Relaxed structures from a DFT study of interstitial H in amorphous In-Ga oxide (In:Ga = 1:1)

They can include metastable forms and reference structures, such as a clean host or a free molecule. Learned potentials proposed many of the starting structures, and made any amorphous part.

A periodic cell (Ga36HIn36O108, charge +1), relaxed in r2SCAN:
181
Lattice="13.2648 0 0 0 13.2648 0 0 0 13.2648" pbc="T T T"
Ga 10.205 4.801 0.007
In 3.532 6.711 0.004
In 3.832 0.267 0.107
Ga 6.944 3.236 0.339
In 3.287 3.389 0.314
O 1.152 3.69 0.449
O 8.073 4.719 0.396
O 7.677 11.951 0.694
O 8.022 1.818 0.75
In 12.57 2.513 0.845
Ga 7.047 6.186 0.826
In 7.537 9.728 0.849
O 11.887 8.285 0.927
O 9.609 9.889 0.935
O 8.093 7.692 0.995
O 5.304 3.265 1.115
O 10.455 3.015 1.158
In 4.17 10.037 1.314
Ga 10.453 11.504 1.34
O 4.512 12.066 1.386
O 2.883 1.538 1.488
O 3.257 5.185 1.468
In 0.6 8.494 1.526
O 4.068 8.012 1.551
O 1.894 10.207 1.611
In 0.777 12.159 1.551
O 10.363 5.607 1.754
O 13.086 0.763 1.927
Ga 6.292 12.188 1.908
In 10.093 7.764 1.96
O 9.954 13.103 2.11
In 1.201 4.805 2.308
O 12.108 11.417 2.331
O 6.348 5.873 2.544
O 0.721 6.75 2.566
O 6.603 10.481 2.597
In 8.405 1.17 2.719
O 12.663 3.659 2.657
O 6.449 0.497 2.786
Ga 10.485 4.008 2.799
In 4.888 4.307 2.869
Ga 2.453 1.621 3.243
In 11.589 0.235 3.326
O 2.793 3.472 3.394
O 10.506 9.468 3.355
O 1.613 12.253 3.503
O 9.061 2.936 3.62
In 4.212 7.613 3.558
O 4.172 9.887 3.565
O 0.245 9.23 3.672
O 8.997 7.406 3.837
Ga 7.258 6.711 3.922
In 2.15 10.213 3.87
Ga 12.065 10.327 3.933
O 5.847 3.034 4.324
O 4.12 5.611 4.427
O 6.082 7.999 4.424
O 3.549 0.887 4.499
In 5.576 0.921 4.639
O 1.013 1.622 4.595
O 10.924 4.421 4.573
O 0.954 5.025 4.636
In 0.446 7.154 4.615
In 6.039 10.171 4.632
O 11.373 1.731 4.706
O 2.458 7.946 4.654
O 8.83 0.493 4.773
In 12.767 3.337 4.79
Ga 2.698 4.549 4.933
Ga 9.645 9.088 4.903
O 12.385 12.109 4.861
Ga 0.738 13.027 4.921
O 7.744 5.438 5.173
Ga 9.596 2.147 5.316
In 9.909 6.037 5.303
O 11.792 7.066 5.321
O 6.144 12.26 5.258
O 8.193 10.165 5.423
Ga 6.856 3.898 5.586
O 11.401 9.827 5.735
H 3.953 6.445 5.847
O 2.195 10.191 5.939
In 8.106 12.262 6.039
In 2.662 1.514 6.335
O 7.903 2.605 6.375
O 2.652 3.642 6.509
O 9.535 7.985 6.452
Ga 2.583 8.427 6.52
O 1.628 12.993 6.52
O 3.824 6.903 6.716
O 5.855 9.465 6.757
O 4.707 1.547 6.873
O 12.868 3.833 6.933
O 0.932 7.642 6.902
O 5.705 4.373 7.039
In 11.699 11.428 6.977
In 11.62 8.068 7.125
O 10.26 2.361 7.24
O 9.99 5.243 7.231
In 7.793 8.884 7.259
Ga 2.186 11.39 7.282
O 9.784 12.306 7.282
O 12.152 0.14 7.353
Ga 11.185 3.927 7.725
O 3.937 11.785 7.697
Ga 1.242 3.752 7.78
In 5.445 6.292 7.78
O 7.347 6.903 7.897
O 7.008 12.243 7.939
Ga 5.026 2.999 8.026
Ga 4.826 10.207 8.025
Ga 10.518 0.679 8.148
O 3.263 9.167 8.134
O 0.547 11.208 8.137
In 5.306 0.021 8.223
O 1.522 1.978 8.245
Ga 8.149 2.393 8.239
Ga 8.719 5.779 8.464
Ga 0.861 6.803 8.552
O 12.315 6.801 8.624
O 11.501 9.702 8.553
O 1.816 5.225 8.796
O 8.391 10.071 8.785
In 0.189 0.16 8.887
O 6.394 2.083 8.909
O 8.836 0.841 8.992
O 8.34 4.051 9.142
Ga 8.344 12.111 9.235
O 3.878 3.429 9.429
O 11.376 4.194 9.518
O 9.64 7.002 9.485
Ga 9.98 9.887 9.648
O 4.798 6.103 9.729
O 4.248 0.674 9.809
O 11.604 1.026 9.753
In 0.05 9.996 9.776
O 1.439 7.987 9.867
O 5.093 10.107 9.853
O 10.043 11.72 9.96
Ga 3.286 5.08 10.056
O 1.714 0.041 10.2
In 2.483 1.927 10.239
In 3.275 9.064 10.271
In 11.392 6.125 10.392
O 12.849 11.883 10.727
In 11.782 2.767 10.941
O 0.719 2.984 10.877
O 7.524 5.92 10.912
O 1.849 10.381 10.946
O 7.328 11.679 10.886
In 5.519 1.775 10.951
Ga 8.082 4.177 11.014
Ga 8.747 7.386 11.126
O 7.054 8.338 11.099
O 0.085 5.969 11.166
Ga 5.824 6.887 11.238
Ga 6.376 10.08 11.175
O 12.521 8.745 11.271
O 9.675 9.055 11.254
Ga 1.312 12.053 11.449
In 11.035 12.857 11.402
Ga 0.681 7.632 11.579
O 4.169 7.827 11.593
O 6.693 3.222 11.742
O 9.589 3.438 11.845
O 2.707 4.99 11.805
O 9.099 0.401 12.007
Ga 0.716 4.454 12.021
O 3.613 2.003 12.075
O 10.108 6.323 12.088
Ga 7.499 12.837 12.373
O 5.829 0.384 12.477
O 11.492 1.38 12.568
O 12.072 4.149 12.605
In 11.128 9.443 12.661
O 5.613 6.134 12.941
Ga 9.627 1.886 13.026
O 5.792 10.012 12.967
O 11.349 11.51 12.985
O 1.608 7.679 13.105
O 1.888 12.59 13.083

A periodic cell (Ga36HIn36O108, charge +1), relaxed in HSE06:
181
Lattice="13.2648 0 0 0 13.2648 0 0 0 13.2648" pbc="T T T"
In 3.82 0.279 0.121
In 3.296 3.389 0.31
Ga 6.932 3.215 0.353
O 1.183 3.714 0.384
O 8.012 4.713 0.397
O 7.664 11.94 0.689
O 8.05 1.846 0.811
Ga 7.018 6.181 0.831
In 12.63 2.511 0.889
O 11.853 8.258 0.921
In 7.522 9.719 0.872
O 9.591 9.854 0.942
O 8.064 7.686 1.025
O 5.293 3.26 1.13
In 4.147 10.037 1.326
O 10.542 2.762 1.379
O 3.278 5.191 1.435
Ga 10.454 11.461 1.361
O 4.513 12.054 1.356
O 2.877 1.558 1.491
O 4.069 8.017 1.55
In 0.571 8.475 1.527
O 1.885 10.163 1.618
In 0.796 12.112 1.569
O 10.292 5.54 1.669
O 13.088 0.695 1.9
In 10.06 7.76 1.949
Ga 6.283 12.177 1.898
O 9.928 13.006 2.213
In 1.294 4.839 2.281
O 12.132 11.354 2.288
O 6.348 5.861 2.561
O 0.731 6.752 2.576
O 6.607 10.487 2.607
O 13.008 3.551 2.664
O 6.45 0.472 2.793
In 8.406 1.129 2.751
Ga 10.201 3.974 2.759
In 4.912 4.289 2.89
Ga 2.442 1.677 3.245
In 11.598 0.277 3.297
O 2.853 3.501 3.41
O 10.512 9.451 3.357
In 4.231 7.615 3.548
O 1.622 12.181 3.509
O 4.178 9.885 3.56
O 8.898 2.945 3.699
O 0.244 9.217 3.691
O 9.016 7.378 3.828
Ga 7.265 6.701 3.932
In 2.156 10.163 3.892
Ga 12.069 10.33 3.914
O 5.841 3.012 4.355
O 10.948 4.507 4.358
O 4.135 5.623 4.412
O 6.097 8.004 4.406
O 3.536 0.905 4.485
In 5.552 0.897 4.621
O 1.012 1.606 4.579
O 11.312 1.795 4.639
In 0.462 7.149 4.623
O 2.481 7.951 4.646
In 6.041 10.17 4.631
In 12.744 3.385 4.72
O 0.982 5.062 4.683
O 8.777 0.488 4.807
O 12.374 12.143 4.816
Ga 2.713 4.572 4.944
Ga 9.645 9.096 4.898
Ga 0.757 13.016 4.883
O 7.761 5.425 5.171
In 9.952 6.032 5.288
O 6.134 12.252 5.261
Ga 9.555 2.105 5.356
O 11.817 7.065 5.359
O 8.199 10.165 5.425
Ga 6.878 3.88 5.588
O 11.405 9.854 5.727
H 4.017 6.44 5.809
O 2.248 10.17 5.962
In 8.079 12.249 6.065
In 2.64 1.517 6.318
O 7.912 2.616 6.433
O 9.546 7.991 6.438
O 2.655 3.633 6.501
Ga 2.627 8.403 6.522
O 1.635 12.988 6.486
O 3.885 6.893 6.676
O 5.891 9.494 6.764
O 4.671 1.523 6.894
O 12.853 3.826 6.89
O 0.972 7.643 6.894
In 11.676 11.457 6.948
O 5.715 4.354 7.046
In 11.617 8.109 7.117
O 10.284 2.327 7.228
O 9.988 5.186 7.193
In 7.806 8.87 7.261
Ga 2.178 11.404 7.266
O 9.774 12.33 7.27
O 12.145 0.124 7.389
Ga 1.229 3.755 7.744
Ga 11.192 3.884 7.721
O 3.922 11.75 7.733
In 5.455 6.263 7.786
O 7.352 6.881 7.871
Ga 5.003 2.986 8.018
Ga 4.83 10.178 8.036
O 6.993 12.293 7.958
O 3.331 9.072 8.15
In 5.257 0.005 8.236
Ga 10.506 0.674 8.173
O 1.504 1.986 8.234
O 0.565 11.231 8.154
Ga 8.107 2.393 8.291
Ga 8.717 5.739 8.423
Ga 0.873 6.829 8.539
O 11.509 9.74 8.543
O 12.325 6.849 8.605
O 1.796 5.233 8.771
O 8.405 10.095 8.751
In 0.173 0.165 8.915
O 6.361 2.091 8.932
O 8.827 0.853 9.016
O 8.355 4.046 9.189
Ga 8.316 12.138 9.255
O 3.853 3.444 9.408
O 9.626 6.97 9.433
O 11.379 4.176 9.514
Ga 9.986 9.943 9.627
O 4.802 6.106 9.721
O 4.229 0.691 9.815
O 11.598 1.04 9.77
In 0.045 10.038 9.789
O 1.433 7.99 9.879
O 5.082 10.134 9.87
Ga 3.276 5.099 10.025
O 10.026 11.764 9.963
O 1.671 0.101 10.246
In 2.476 1.957 10.227
In 11.386 6.127 10.314
In 3.267 9.079 10.27
O 12.846 11.906 10.756
O 0.71 3.024 10.851
O 7.521 5.936 10.939
O 1.861 10.419 10.907
O 7.327 11.692 10.902
In 5.506 1.768 10.961
In 11.814 2.773 10.959
Ga 8.077 4.198 11.071
Ga 8.737 7.407 11.055
O 7.047 8.355 11.06
O 0.029 5.982 11.19
Ga 5.817 6.908 11.236
O 9.698 9.05 11.198
Ga 6.362 10.094 11.189
O 12.549 8.811 11.298
In 11.023 12.88 11.426
Ga 1.318 12.072 11.461
Ga 0.662 7.639 11.575
O 4.157 7.838 11.576
O 6.71 3.185 11.752
O 2.696 5.032 11.764
O 9.598 3.486 11.939
Ga 0.746 4.483 11.998
O 10.135 6.376 12.014
O 9.111 0.436 12.065
O 3.608 2.009 12.073
Ga 7.509 12.855 12.388
O 5.83 0.395 12.487
O 11.519 1.409 12.571
O 12.051 4.145 12.66
In 11.1 9.427 12.654
O 5.595 6.172 12.936
O 5.8 9.992 12.979
O 11.264 11.49 12.968
Ga 9.67 1.907 13.103
O 1.584 7.668 13.105
O 1.907 12.557 13.103
Ga 10.295 4.896 13.166
In 3.525 6.737 13.257

A periodic cell (Ga36HIn36O108, charge -1), relaxed in r2SCAN:
181
Lattice="13.2648 0 0 0 13.2648 0 0 0 13.2648" pbc="T T T"
In 3.597 6.764 0.028
Ga 6.912 3.234 0.389
In 3.304 3.328 0.432
O 8.052 4.71 0.409
O 1.182 3.671 0.476
O 7.716 11.944 0.638
O 8.022 1.827 0.756
O 11.941 8.339 0.813
In 7.559 9.717 0.777
In 12.613 2.508 0.884
Ga 7.022 6.156 0.881
O 9.631 9.804 0.855
O 8.064 7.671 1.038
O 5.3 3.256 1.223
O 2.802 1.35 1.382
O 3.294 5.237 1.433
In 0.659 8.548 1.432
In 4.281 10.038 1.397
Ga 10.454 11.408 1.363
O 4.55 12.081 1.359
O 10.514 2.571 1.465
In 0.866 12.175 1.509
O 1.972 10.227 1.648
O 10.382 5.533 1.682
O 4.103 8.023 1.657
Ga 6.34 12.237 1.841
O 13.146 0.743 1.911
In 10.106 7.798 1.862
O 9.897 12.933 2.246
O 12.175 11.405 2.254
In 1.327 4.78 2.386
O 0.729 6.747 2.398
O 6.534 10.481 2.501
O 6.338 5.833 2.601
In 8.501 1.244 2.721
O 12.712 3.702 2.66
O 6.543 0.511 2.762
Ga 10.51 3.966 2.799
In 4.757 4.34 2.988
Ga 2.49 1.62 3.144
In 11.587 0.307 3.249
O 2.799 3.422 3.172
O 10.532 9.49 3.286
O 1.653 12.279 3.488
O 0.232 9.248 3.582
O 9.009 3.039 3.704
In 4.213 7.669 3.713
O 4.176 9.905 3.675
O 9.072 7.392 3.8
Ga 7.304 6.724 3.905
In 2.143 10.238 3.884
Ga 12.084 10.387 3.871
O 3.606 0.938 4.425
O 5.841 3.087 4.382
In 0.357 7.18 4.372
O 6.175 8.067 4.367
O 1.039 1.688 4.528
O 10.987 4.535 4.522
O 3.994 5.708 4.458
In 5.636 0.974 4.582
O 11.355 1.815 4.629
O 0.983 5.106 4.595
In 6.11 10.219 4.59
O 2.336 8.042 4.743
O 8.804 0.572 4.803
In 12.802 3.399 4.777
O 12.405 12.189 4.788
Ga 9.706 9.137 4.875
Ga 0.754 13.108 4.856
O 7.75 5.5 5.224
O 6.154 12.307 5.214
In 9.94 6.084 5.334
Ga 9.59 2.199 5.352
O 11.883 7.112 5.395
O 8.256 10.221 5.369
Ga 6.854 3.958 5.637
Ga 2.562 5.347 5.557
O 11.415 9.914 5.655
O 2.018 10.306 5.958
In 8.091 12.308 6.036
In 2.682 1.731 6.158
O 7.872 2.642 6.428
H 4.548 7.168 6.449
O 9.595 8.034 6.426
O 1.67 13.178 6.445
O 2.606 3.796 6.572
Ga 2.199 8.537 6.632
O 5.96 9.619 6.694
O 4.636 1.61 6.919
O 12.857 3.796 6.937
O 1.996 6.605 6.859
In 11.681 11.536 6.894
O 5.73 4.41 7.119
O 12.082 0.278 7.231
O 10.258 2.418 7.228
O 9.951 5.243 7.244
In 11.726 8.137 7.179
In 7.824 8.874 7.237
Ga 2.12 11.576 7.224
O 9.758 12.363 7.284
In 5.37 6.401 7.7
O 0.595 8.613 7.727
O 3.88 11.754 7.704
Ga 1.202 3.753 7.849
Ga 11.189 3.974 7.753
Ga 4.803 10.171 7.938
O 6.973 12.382 7.918
O 7.339 6.935 7.963
O 3.41 8.945 8.013
Ga 10.491 0.74 8.142
Ga 4.984 3.058 8.07
O 0.47 11.496 8.083
In 5.202 0.046 8.231
O 1.562 1.99 8.247
Ga 8.081 2.432 8.279
Ga 8.689 5.788 8.5
O 12.412 6.592 8.493
Ga 0.989 6.766 8.472
O 11.401 9.809 8.469
In 0.206 0.35 8.699
O 8.338 10.132 8.751
O 6.335 2.083 8.945
O 8.827 0.908 9.011
O 1.662 5.044 9.047
O 8.336 4.056 9.207
Ga 8.293 12.196 9.215
O 3.899 3.434 9.535
O 9.693 7.017 9.453
In 0.075 9.925 9.477
O 11.352 4.193 9.563
Ga 9.94 9.998 9.6
O 11.632 1.026 9.727
O 4.8 6.125 9.705
O 5.129 10.054 9.764
O 4.174 0.613 9.881
O 9.986 11.811 9.943
O 1.851 7.467 9.999
Ga 3.25 5.14 10.093
In 3.356 8.926 10.18
O 1.45 0.122 10.288
In 2.449 1.917 10.284
In 11.48 6.199 10.327
O 1.897 10.338 10.554
O 12.759 11.548 10.835
O 7.296 11.719 10.848
O 7.581 5.951 10.913
In 5.465 1.824 10.951
In 11.802 2.773 10.977
O 0.696 2.97 10.957
O 12.616 8.601 11.027
Ga 8.075 4.192 11.088
Ga 8.807 7.44 11.085
O 7.125 8.37 11.112
Ga 6.375 10.091 11.125
Ga 5.882 6.89 11.231
O 9.761 9.107 11.188
Ga 1.251 11.901 11.317
O 13.245 5.945 11.43
In 11.082 12.855 11.376
Ga 0.798 7.558 11.526
O 4.311 7.897 11.644
O 6.676 3.231 11.781
O 9.596 3.471 11.942
O 2.719 5.021 11.859
O 9.126 0.437 12.008
O 10.162 6.41 12.048
O 3.599 2.01 12.1
Ga 0.807 4.447 12.069
Ga 7.523 12.869 12.336
O 5.84 0.399 12.449
In 11.311 9.502 12.485
O 11.526 1.365 12.551
O 12.003 4.084 12.74
O 5.648 6.127 12.936
O 5.819 10.046 12.925
O 1.729 7.853 13.029
O 11.271 11.529 12.985
O 1.932 12.376 12.954
Ga 9.671 1.877 13.087
In 3.814 0.169 13.247
Ga 10.278 4.911 13.173

A periodic cell (Ga36HIn36O108, charge -1), relaxed in HSE06:
181
Lattice="13.2648 0 0 0 13.2648 0 0 0 13.2648" pbc="T T T"
In 3.589 6.777 0.025
Ga 6.912 3.236 0.406
In 3.308 3.329 0.435
O 1.198 3.682 0.444
O 8.017 4.717 0.44
O 7.697 11.944 0.65
O 8.043 1.847 0.789
O 11.913 8.324 0.839
In 7.555 9.722 0.814
In 12.631 2.532 0.895
Ga 7.011 6.168 0.898
O 9.622 9.822 0.872
O 8.058 7.683 1.071
O 5.297 3.265 1.231
Ga 10.476 11.423 1.336
O 4.539 12.06 1.328
O 2.823 1.372 1.398
O 3.3 5.238 1.41
In 0.642 8.533 1.429
In 4.261 10.03 1.409
O 10.538 2.621 1.461
In 0.86 12.157 1.515
O 1.952 10.205 1.645
O 10.353 5.535 1.661
O 4.086 8.026 1.664
Ga 6.314 12.223 1.837
O 13.123 0.721 1.875
In 10.086 7.799 1.889
O 12.175 11.382 2.236
O 9.927 12.949 2.228
In 1.36 4.796 2.377
O 0.74 6.753 2.406
O 6.525 10.485 2.519
O 6.332 5.844 2.621
In 8.483 1.193 2.73
O 12.844 3.674 2.653
O 6.529 0.49 2.765
Ga 10.371 3.974 2.78
In 4.77 4.344 2.997
In 11.602 0.326 3.243
Ga 2.495 1.66 3.154
O 2.827 3.45 3.175
O 10.534 9.46 3.305
O 1.655 12.247 3.473
O 0.228 9.245 3.588
O 8.968 2.999 3.707
In 4.206 7.669 3.714
O 4.17 9.903 3.673
O 9.064 7.38 3.821
Ga 7.294 6.72 3.934
In 2.136 10.216 3.883
Ga 12.08 10.384 3.86
O 3.6 0.959 4.432
O 5.841 3.069 4.391
O 10.981 4.568 4.429
In 0.36 7.179 4.371
O 6.159 8.065 4.379
O 1.043 1.68 4.507
O 3.987 5.717 4.455
In 5.616 0.959 4.569
O 11.342 1.833 4.609
O 0.985 5.127 4.596
In 6.1 10.213 4.603
In 12.788 3.422 4.733
O 2.335 8.044 4.744
O 8.803 0.539 4.8
O 12.412 12.211 4.761
Ga 0.779 13.103 4.831
Ga 9.71 9.145 4.894
O 7.759 5.477 5.222
O 6.161 12.307 5.214
In 9.966 6.092 5.331
Ga 9.581 2.158 5.354
O 11.898 7.123 5.41
O 8.252 10.216 5.378
Ga 6.862 3.936 5.64
Ga 2.558 5.353 5.559
O 11.417 9.94 5.652
O 2.047 10.304 5.953
In 8.085 12.294 6.05
In 2.67 1.73 6.168
O 7.884 2.629 6.44
O 9.61 8.041 6.437
O 1.694 13.169 6.412
H 4.529 7.148 6.498
O 2.585 3.789 6.558
Ga 2.201 8.542 6.639
O 5.974 9.625 6.714
O 4.616 1.602 6.941
O 12.849 3.8 6.901
O 1.989 6.618 6.857
In 11.686 11.55 6.881
O 5.738 4.39 7.123
O 10.268 2.385 7.213
O 9.963 5.211 7.216
In 11.747 8.159 7.181
In 7.831 8.868 7.244
Ga 2.137 11.582 7.208
O 12.095 0.255 7.28
O 9.766 12.368 7.267
Ga 11.191 3.934 7.733
In 5.394 6.372 7.711
O 0.596 8.629 7.73
O 3.892 11.747 7.712
Ga 1.188 3.748 7.834
O 7.356 6.918 7.938
O 6.973 12.4 7.929
O 3.408 8.95 8.023
Ga 4.804 10.161 7.952
Ga 4.985 3.045 8.079
O 0.501 11.501 8.076
In 5.194 0.042 8.233
Ga 10.49 0.726 8.154
O 1.531 1.986 8.246
Ga 8.072 2.421 8.292
Ga 8.7 5.76 8.465
O 12.41 6.628 8.508
Ga 0.987 6.78 8.471
O 11.415 9.827 8.47
O 8.359 10.135 8.734
In 0.197 0.318 8.762
O 8.826 0.901 9.014
O 6.335 2.092 8.962
O 1.657 5.051 9.022
O 8.345 4.05 9.211
Ga 8.28 12.192 9.23
O 9.689 6.968 9.441
O 3.884 3.447 9.517
O 11.368 4.155 9.541
In 0.079 9.963 9.486
Ga 9.951 10.012 9.595
O 11.624 1.032 9.744
O 4.803 6.121 9.704
O 5.118 10.057 9.78
O 4.194 0.642 9.874
O 1.835 7.487 9.998
O 9.972 11.818 9.955
Ga 3.243 5.151 10.073
In 3.339 8.94 10.184
O 1.511 0.138 10.288
In 2.463 1.94 10.269
In 11.469 6.142 10.298
O 1.894 10.356 10.57
O 12.785 11.662 10.766
O 0.709 2.984 10.94
O 7.567 5.944 10.934
O 7.293 11.706 10.861
In 5.471 1.815 10.969
In 11.834 2.763 10.98
Ga 8.07 4.193 11.095
Ga 8.801 7.419 11.054
O 7.121 8.361 11.082
O 12.652 8.692 11.073
Ga 6.366 10.076 11.14
Ga 5.871 6.898 11.236
O 9.771 9.078 11.157
Ga 1.267 11.929 11.321
O 13.228 5.957 11.415
In 11.07 12.863 11.384
Ga 0.781 7.57 11.521
O 4.291 7.899 11.631
O 6.69 3.21 11.793
O 2.712 5.045 11.832
O 9.12 0.435 12.039
O 9.587 3.491 11.964
Ga 0.824 4.465 12.048
O 10.173 6.398 12.016
O 3.605 2.016 12.102
Ga 7.517 12.859 12.345
O 5.833 0.388 12.454
In 11.268 9.453 12.507
O 11.515 1.378 12.556
O 12.018 4.081 12.721
O 5.837 10.017 12.943
O 11.273 11.49 12.946
O 5.642 6.173 12.95
O 1.705 7.827 13.036
O 1.925 12.386 12.97
Ga 9.674 1.894 13.095
Ga 10.316 4.918 13.154
In 3.799 0.183 13.259

A periodic cell (Ga36HIn36O108, charge +1), relaxed in r2SCAN:
181
Lattice="13.2648 0 0 0 13.2648 0 0 0 13.2648" pbc="T T T"
In 3.828 0.279 0.112
Ga 6.934 3.197 0.339
In 3.299 3.406 0.297
O 8.03 4.711 0.305
O 1.195 3.745 0.438
Ga 7.014 6.174 0.747
O 7.702 11.932 0.658
O 8.072 1.852 0.82
In 7.534 9.714 0.791
In 12.679 2.539 0.941
O 11.871 8.234 0.906
O 9.606 9.842 0.936
O 8.068 7.675 0.963
O 5.302 3.224 1.121
In 4.162 10.044 1.29
O 3.331 5.225 1.434
Ga 10.457 11.461 1.368
O 4.523 12.067 1.385
O 2.853 1.552 1.459
O 10.581 2.694 1.46
O 4.173 8.015 1.49
In 0.588 8.464 1.518
O 1.931 10.142 1.646
In 0.818 12.113 1.584
O 10.286 5.519 1.69
In 10.07 7.759 1.935
Ga 6.316 12.192 1.852
O 13.138 0.713 1.956
O 9.928 13.009 2.209
O 12.143 11.354 2.29
In 1.429 4.807 2.452
O 6.353 5.856 2.478
O 0.767 6.733 2.561
O 6.616 10.475 2.56
O 13.01 3.617 2.733
O 6.484 0.449 2.808
In 8.427 1.166 2.772
Ga 10.29 3.963 2.806
In 4.855 4.23 2.9
Ga 2.468 1.744 3.226
In 11.588 0.31 3.311
O 2.872 3.523 3.443
O 10.499 9.46 3.35
In 4.167 7.539 3.469
O 1.63 12.135 3.539
O 4.219 9.803 3.579
O 8.926 2.98 3.735
O 0.232 9.211 3.692
Ga 7.342 6.551 3.821
O 9.008 7.359 3.795
In 2.173 10.126 3.924
Ga 12.066 10.343 3.914
O 5.89 2.994 4.331
O 4.31 5.651 4.345
O 3.528 0.868 4.437
O 10.988 4.516 4.424
O 6.162 7.935 4.425
In 5.545 0.924 4.623
O 1.021 1.629 4.598
In 0.408 7.153 4.589
O 2.466 7.922 4.628
In 6.046 10.307 4.576
O 11.343 1.822 4.676
O 8.841 0.491 4.814
In 12.815 3.408 4.789
O 1.142 5.159 4.809
O 12.379 12.149 4.829
Ga 9.64 9.118 4.903
Ga 0.764 13.034 4.872
O 7.757 5.407 5.177
In 9.933 6.028 5.323
O 11.766 7.094 5.321
O 6.123 12.291 5.307
Ga 9.582 2.133 5.383
Ga 2.9 5.132 5.432
H 5.996 7.92 5.384
O 8.173 10.183 5.413
Ga 6.859 3.867 5.61
O 11.379 9.871 5.72
O 2.298 10.091 6.008
In 8.103 12.276 6.076
In 2.632 1.597 6.242
O 7.893 2.589 6.437
O 9.526 7.994 6.427
Ga 2.599 8.265 6.525
O 1.659 13.016 6.477
O 2.699 3.682 6.59
O 5.87 9.353 6.631
O 3.407 6.492 6.726
O 4.659 1.509 6.864
O 12.837 3.865 6.928
O 0.844 7.731 6.915
In 11.699 11.479 6.948
O 5.687 4.361 7.035
In 11.652 8.124 7.102
O 9.906 5.195 7.233
Ga 2.164 11.416 7.215
O 10.268 2.35 7.257
In 7.815 8.84 7.301
O 9.776 12.323 7.316
O 12.136 0.175 7.358
In 5.207 6.308 7.672
O 3.922 11.659 7.706
Ga 1.221 3.756 7.779
Ga 11.154 3.925 7.75
O 7.186 6.863 7.825
O 6.98 12.243 7.945
Ga 4.962 2.988 7.996
Ga 4.849 10.094 7.952
O 3.533 8.783 8.098
O 0.541 11.242 8.101
Ga 10.506 0.693 8.193
O 1.485 1.979 8.235
In 5.23 13.234 8.213
Ga 8.083 2.389 8.297
Ga 8.585 5.748 8.452
Ga 0.842 6.81 8.527
O 11.499 9.739 8.535
O 12.288 6.81 8.591
O 1.729 5.214 8.848
O 8.385 10.085 8.775
In 0.19 0.205 8.872
O 6.326 2.066 8.902
O 8.81 0.848 9.026
O 8.333 4.026 9.206
Ga 8.324 12.149 9.242
O 3.85 3.428 9.433
O 9.557 7.007 9.399
O 11.357 4.19 9.543
Ga 9.986 9.94 9.634
O 4.777 6.087 9.691
In 0.052 10.022 9.749
O 4.203 0.636 9.814
O 11.6 1.042 9.778
O 1.421 7.999 9.843
O 5.114 10.116 9.787
Ga 3.257 5.09 10.036
O 10.026 11.759 9.974
In 2.46 1.959 10.242
In 3.291 9.047 10.211
O 1.64 0.108 10.261
In 11.352 6.155 10.314
O 1.899 10.43 10.814
O 12.844 11.859 10.756
In 5.498 1.752 10.93
O 0.701 3.034 10.897
O 7.523 5.927 10.878
O 7.322 11.711 10.878
In 11.8 2.782 10.99
Ga 8.088 4.188 11.097
Ga 8.719 7.422 11.055
O 7.037 8.354 11.052
Ga 6.362 10.104 11.138
O 0.01 5.988 11.209
Ga 5.809 6.884 11.166
O 9.681 9.063 11.214
O 12.533 8.787 11.262
Ga 1.316 12.048 11.449
In 11.05 12.878 11.428
Ga 0.666 7.64 11.56
O 4.183 7.855 11.558
O 6.718 3.156 11.741
O 2.693 5.039 11.787
O 9.631 3.461 11.943
O 10.109 6.386 12.019
O 9.135 0.444 12.063
O 3.615 2.008 12.062
Ga 0.719 4.499 12.052
Ga 7.528 12.868 12.363
O 5.848 0.401 12.498
O 11.553 1.399 12.607
In 11.121 9.434 12.647
O 12.045 4.159 12.711
O 5.593 6.117 12.86
O 5.789 10.035 12.93
O 11.29 11.497 12.984
Ga 9.711 1.887 13.139
O 1.619 7.726 13.072
O 1.927 12.506 13.097
Ga 10.276 4.902 13.175
In 3.532 6.726 13.216
